Relaxed point defects in ScAlB2O6 (P2/c)

Each is one defect in a periodic cell, named by the atoms that it adds and removes. Nearby atoms may have rearranged, and its site needn't be the most stable one. Unless it was free, the lattice is the bulk crystal's, which may come from another functional.

One O vacancy (Al12B24O71Sc12), relaxed in r2SCAN:
119
Lattice="7.2797 0 -7.0852 -5.5275 9.2204 0.0337 14.8304 -9.2204 6.9505" pbc="T T T"
O 6.193 2.952 -6.321
O 6.835 0.935 -5.303
B 6.85 2.294 -5.306
B 4.085 4.554 -5.309
O 4.084 5.938 -5.308
O 10.056 -0.756 -4.268
O 7.511 2.953 -4.295
O 1.974 7.56 -4.278
O 4.547 3.838 -4.22
Al 9.169 -2.29 -3.593
Sc 6.405 -0.006 -3.555
Sc 11.883 0.014 -3.621
Al 3.654 2.291 -3.575
Sc 6.395 4.623 -3.557
Al 9.123 2.341 -3.446
O 13.793 -3.841 -2.926
O 2.744 0.767 -2.887
O 8.24 0.781 -2.861
O 2.744 5.387 -2.88
O 10.83 -2.939 -2.839
O 5.31 1.665 -2.806
O 10.805 1.659 -2.806
O -0.225 6.264 -2.768
O 17.02 -5.536 -1.857
B 14.254 -4.543 -1.83
B 11.497 -2.275 -1.835
O 8.731 -1.332 -1.805
O 14.257 -1.331 -1.844
O 5.969 -0.935 -1.794
O 11.497 -0.915 -1.836
B 3.216 0.049 -1.803
B 8.719 0.05 -1.789
B 5.967 2.324 -1.794
B 11.493 2.321 -1.814
O 3.208 3.287 -1.8
O 8.725 3.288 -1.791
O 0.44 3.684 -1.767
O 5.968 3.688 -1.794
B 3.209 4.677 -1.795
B 0.442 6.924 -1.762
O -2.322 7.887 -1.755
O 12.161 -2.939 -0.827
O 14.736 0.771 -0.759
O 1.129 1.659 -0.787
O 6.625 1.665 -0.781
O 12.162 1.662 -0.812
O 1.11 6.26 -0.759
O 14.722 -3.833 -0.746
O 3.697 0.778 -0.73
O 9.188 0.767 -0.702
O -1.858 5.379 -0.654
O 3.669 5.377 -0.698
Al 19.362 -6.92 -0.123
Sc 11.068 -4.596 -0.067
Sc 16.591 -4.611 -0.092
Al 13.83 -2.287 -0.092
Sc 11.057 -0.003 -0.067
Al 2.809 2.336 -0.137
Al 8.293 -2.316 -0.048
Sc 0.056 0.016 0.031
Sc 5.528 -0.007 -0.034
Al 8.279 2.29 -0.01
Sc 0.007 4.606 0.002
Al -2.76 6.919 0.03
O 12.916 -5.38 0.597
O 18.454 -5.385 0.554
O 7.391 -0.783 0.629
O 12.92 -0.768 0.591
O 15.476 -6.272 0.663
O 4.439 -1.667 0.719
O 9.952 -1.668 0.691
O 15.488 -1.649 0.655
O 1.883 -0.764 0.669
O 4.424 2.954 0.706
O 1.871 3.795 0.654
O 18.913 -7.891 1.648
B 16.145 -6.936 1.664
B 13.378 -4.662 1.687
O 10.617 -3.689 1.7
O 16.143 -3.68 1.661
O 7.857 -3.318 1.712
O 13.378 -3.278 1.687
B 5.098 -2.323 1.731
B 10.616 -2.326 1.699
B 16.144 -2.316 1.66
B 7.85 -0.064 1.716
B 13.385 -0.057 1.681
B 2.329 0.037 1.739
O 5.098 0.935 1.715
O 10.617 0.923 1.699
O 7.849 1.323 1.714
B 5.083 2.295 1.718
B 2.326 4.516 1.747
O -0.429 5.533 1.765
O 16.816 -6.271 2.664
O 5.751 -1.659 2.742
O 11.279 -1.663 2.704
O 5.739 2.953 2.735
O 13.838 -5.383 2.774
O 8.315 -0.778 2.805
O 13.844 -0.774 2.769
O 2.78 3.797 2.843
Sc 15.705 -4.611 3.419
Al 12.942 -2.31 3.443
Sc 10.169 -4.609 3.462
Al 7.407 -2.3 3.492
Sc 10.177 -0.005 3.466
Al 7.401 2.302 3.486
O 12.036 -3.844 4.12
O 14.6 -7.558 4.172
O 9.072 -2.948 4.224
O 6.502 0.77 4.153
B 15.27 -6.899 5.173
O 12.505 -5.943 5.208
B 12.504 -4.556 5.209
B 9.737 -2.284 5.232
O 9.737 -0.923 5.232
B 6.979 0.058 5.24
O 10.405 -2.949 6.235
